Relaxed structures from a DFT study of C on Si's site next to Mg on Si's site in SiO2 (P3221)

They can include metastable forms, forms that only their symmetry keeps from distorting, and reference structures, such as a clean host or a free molecule. Many lattices were held, and may come from another functional. Learned potentials proposed many of the starting structures, and made any amorphous part.

A supercell with the defect (1 C, 1 Mg, 96 O and 46 Si atoms, charge -1, net moment 1 μB), relaxed in HSE06:
144
Lattice="-12.2981 4.2602 0 -2.4596 -12.7805 0 7.3788 4.2602 10.8321" pbc="T T T"
Si -11.005 -1.971 0.008
Si -1.209 -1.976 0.042
Si -8.507 2.19 0.041
O -4.492 -10.257 0.303
C -13.077 -6.912 0.272
O -11.836 -6.484 0.399
O -2.148 -6.072 0.587
O -7.036 -5.988 0.627
O -12.022 2.511 0.643
O -4.632 -1.765 0.673
O -9.559 -1.713 0.669
O -7.047 2.412 0.663
O -7.105 -2.503 1.133
O -4.522 1.779 1.145
O -1.589 -11.077 1.171
O -9.428 -6.812 1.197
O -4.604 -6.711 1.189
O -12.006 -2.51 1.151
O -2.198 -2.532 1.188
O -9.558 1.774 1.187
Mg -3.501 -10.921 1.753
Si -10.905 -6.626 1.782
Si -6.067 -6.515 1.815
Si -1.178 -6.545 1.794
Si -3.651 -2.297 1.848
Si -8.538 -2.226 1.807
Si -11.022 2.039 1.816
Si -5.971 1.964 1.791
O -6.599 -7.902 2.416
O -4.201 -3.722 2.387
O -1.656 0.205 2.385
O -11.407 -7.941 2.532
O -1.693 -7.88 2.492
O -9.065 -3.597 2.465
O 0.769 -3.588 2.485
O -6.493 0.589 2.466
O -10.977 -5.349 2.752
O -1.107 -5.364 2.897
O 1.373 -1.078 2.949
O -6.051 -5.429 3.013
O -8.428 -1.103 2.956
O -5.967 3.092 2.95
O -3.65 -1.305 3.112
O -3.528 -9.706 3.175
Si -10.043 -4.283 3.543
Si -7.473 -8.564 3.594
Si -5.102 -4.267 3.606
Si -0.175 -4.265 3.603
Si -2.598 -0.129 3.579
Si -7.474 0.019 3.61
Si -9.995 4.29 3.644
Si -2.639 -8.534 3.662
O -10.997 -3.196 4.243
O -6.031 -3.106 4.234
O -3.522 1.071 4.2
O -8.406 1.182 4.226
O 1.412 1.226 4.224
O -8.411 -7.446 4.28
O -3.531 -7.315 4.286
O -1.109 -3.167 4.31
O -9.14 -4.987 4.677
O 0.781 -4.935 4.718
O -4.066 3.595 4.733
O -1.597 -9.013 4.848
O -4.163 -4.825 4.792
O -6.604 -0.615 4.811
O -9.121 3.64 4.83
O -1.78 -0.682 4.891
Si -3.577 2.184 5.349
Si -8.542 -6.297 5.397
Si 1.268 -6.313 5.386
Si -3.626 -6.209 5.426
Si -6.079 -2.011 5.419
Si -8.537 2.263 5.417
Si 1.322 2.337 5.4
Si -1.188 -2.043 5.468
O -9.554 -1.85 5.994
O 2.795 2.503 6.042
O -7.114 -5.959 6.073
O -2.179 -5.951 6.08
O -4.629 -1.791 6.08
O 0.287 -1.788 6.076
O -2.171 2.414 6.091
O -7.096 2.552 6.068
O -4.638 1.74 6.502
O -4.639 -6.666 6.608
O 0.271 -6.747 6.573
O -2.163 -2.576 6.65
O 2.759 -2.551 6.557
O -7.089 -2.521 6.575
O 0.335 1.777 6.555
O -7.069 5.986 6.57
Si -1.18 -6.487 7.223
Si -6.1 -6.441 7.236
Si -8.557 -2.268 7.194
Si 1.311 -2.283 7.218
Si -3.613 -2.226 7.249
Si -6.054 2.041 7.189
Si -1.118 1.976 7.214
Si 3.776 1.995 7.212
O -1.705 -7.861 7.871
O 3.245 -7.879 7.905
O 0.793 -3.661 7.862
O -1.56 0.603 7.935
O 3.246 0.617 7.854
O -6.617 0.682 7.857
O -4.139 4.97 7.909
O -4.174 -3.546 7.979
O 3.788 -5.326 8.265
O -5.956 3.159 8.346
O -1.131 -5.359 8.37
O -6.038 -5.311 8.402
O 1.404 -1.158 8.373
O -3.529 -1.056 8.351
O -1.07 3.115 8.359
O 3.848 3.11 8.364
Si 2.264 -8.495 9.042
Si -0.167 -4.249 9.022
Si -2.575 0.033 9.046
Si 2.322 -0.003 9.019
Si -7.625 0.07 8.96
Si -0.144 4.245 9.022
Si -5.077 4.31 9.046
Si -5.029 -4.282 9.1
O 1.246 -7.388 9.599
O -1.078 -3.056 9.626
O 3.717 -3.09 9.634
O 1.379 1.127 9.67
O -3.507 1.194 9.658
O -1.11 5.33 9.718
O -6.036 5.417 9.706
O -5.98 -3.222 9.956
O -6.547 -0.465 10.1
O -4.067 -4.948 10.191
O 0.698 -4.874 10.201
O 3.263 -0.598 10.185
O 0.808 3.624 10.163
O 5.644 3.644 10.202
O -4.149 3.671 10.203
O -1.729 -0.616 10.261
Si 1.392 -6.238 10.768
Si -1.112 -1.99 10.83
Si 3.749 -1.993 10.827
Si 1.312 2.25 10.83
